Relaxed structures: P6/mmm LaCu2(0001) on Im-3m W(110)

3 cells of LaCu2(0001) on 7 of W(110), with [11-20] along [1-10]; the film is strained by +4.3% and −0.7% in the plane and −2.5% along its normal. The learned potential PET-MAD placed the film on the substrate, for up to three pairs of terminations. DFT then relaxed up to 6 Å on each side of the interface, with the rest of the substrate held and the rest of the film rigid, and the same atoms of each slab alone.

The strained slab of P6/mmm LaCu2(0001) alone (18 Cu and 9 La atoms), relaxed in r2SCAN+rVV10:
27
Lattice="-3.6475 2.5792 0 -8.2069 -7.7376 0 0 0 22.4" pbc="T T F"
Cu -6.519 -5.298 6.707
Cu -9.043 -4.973 6.707
Cu -5.091 -3.254 6.708
Cu -6.215 -1 6.708
Cu -2.264 0.72 6.706
Cu -4.787 1.045 6.706
La -7.933 -7.286 8.392
La -7.629 -2.988 8.392
La -3.677 -1.267 8.393
Cu -6.521 -5.293 10.313
Cu -9.04 -4.986 10.313
Cu -5.088 -3.266 10.313
Cu -6.217 -0.994 10.313
Cu -2.266 0.726 10.314
Cu -4.784 1.033 10.314
La -7.933 -7.291 12.156
La -7.629 -2.992 12.156
La -3.678 -1.273 12.156
Cu -6.51 -5.289 14.062
Cu -9.031 -4.988 14.062
Cu -5.08 -3.269 14.062
Cu -6.206 -0.991 14.062
Cu -2.254 0.729 14.062
Cu -4.776 1.03 14.062
La -7.922 -7.288 15.652
La -7.618 -2.989 15.652
La -3.667 -1.27 15.652

The interface (18 Cu, 9 La and 42 W atoms), relaxed in r2SCAN+rVV10:
69
Lattice="-3.6475 2.5792 0 -8.2069 -7.7376 0 0 0 35.84" pbc="T T F"
W -10.03 -6.445 6.52
W -7.294 -6.445 6.52
W -8.206 -3.866 6.52
W -5.47 -3.866 6.52
W -6.382 -1.287 6.52
W -3.647 -1.287 6.52
W -4.559 1.292 6.52
W -8.206 -7.736 8.671
W -9.118 -5.157 8.671
W -6.382 -5.157 8.671
W -7.294 -2.578 8.671
W -4.558 -2.578 8.671
W -5.47 0.001 8.671
W -2.734 0.001 8.671
W -7.295 -6.448 10.899
W -8.207 -3.869 10.899
W -5.471 -3.869 10.899
W -6.383 -1.29 10.899
W -3.648 -1.29 10.899
W -4.559 1.29 10.899
W -1.824 1.29 10.899
W -9.117 -5.157 13.139
W -6.384 -5.159 13.141
W -7.296 -2.579 13.137
W -4.559 -2.579 13.141
W -5.473 -0.001 13.138
W -2.736 0.001 13.137
W -3.647 2.578 13.137
W -7.29 -6.44 15.387
W -8.215 -3.879 15.374
W -5.471 -3.867 15.366
W -6.376 -1.281 15.373
W -3.652 -1.296 15.387
W -4.558 1.293 15.37
W -1.826 1.285 15.371
W -7.294 -2.575 17.471
W -2.721 0.021 17.54
W -3.661 2.557 17.528
W -6.385 -5.172 17.619
W -9.116 -5.15 17.624
W -4.561 -2.57 17.609
W -5.473 -0.007 17.619
La -7.339 -2.65 20.239
La -7.614 -6.892 20.261
La -3.392 -0.94 20.261
Cu -6.227 -4.939 22.147
Cu -4.789 -2.904 22.137
Cu -8.742 -4.628 22.177
Cu -5.924 -0.637 22.166
Cu -1.975 1.08 22.175
Cu -4.484 1.393 22.174
La -7.636 -6.919 23.986
La -7.332 -2.631 24.01
La -3.387 -0.925 23.98
Cu -6.225 -4.935 25.83
Cu -8.742 -4.626 25.831
Cu -4.79 -2.906 25.831
Cu -5.921 -0.637 25.83
Cu -1.969 1.083 25.83
Cu -4.486 1.392 25.831
La -7.628 -6.928 27.71
La -7.324 -2.63 27.71
La -3.373 -0.91 27.71
Cu -6.22 -4.93 29.398
Cu -8.734 -4.62 29.394
Cu -4.783 -2.901 29.394
Cu -5.916 -0.631 29.398
Cu -1.964 1.088 29.398
Cu -4.479 1.398 29.394

The strained slab of P6/mmm LaCu2(0001) alone (18 Cu and 9 La atoms), relaxed in r2SCAN+rVV10:
27
Lattice="-3.6475 2.5792 0 -8.2069 -7.7376 0 0 0 22.4" pbc="T T F"
La -7.641 -6.931 6.675
La -7.337 -2.633 6.675
La -3.386 -0.913 6.675
Cu -6.233 -4.942 8.313
Cu -8.745 -4.621 8.313
Cu -4.794 -2.902 8.313
Cu -5.929 -0.643 8.313
Cu -1.978 1.076 8.313
Cu -4.49 1.397 8.313
La -7.642 -6.929 10.234
La -7.338 -2.631 10.234
La -3.387 -0.911 10.234
Cu -6.229 -4.933 12.081
Cu -8.747 -4.623 12.082
Cu -4.795 -2.904 12.082
Cu -5.925 -0.634 12.081
Cu -1.974 1.085 12.081
Cu -4.491 1.395 12.082
La -7.633 -6.926 13.961
La -7.329 -2.627 13.961
La -3.378 -0.908 13.961
Cu -6.224 -4.928 15.649
Cu -8.739 -4.618 15.645
Cu -4.788 -2.898 15.645
Cu -5.92 -0.629 15.649
Cu -1.969 1.09 15.649
Cu -4.484 1.4 15.645
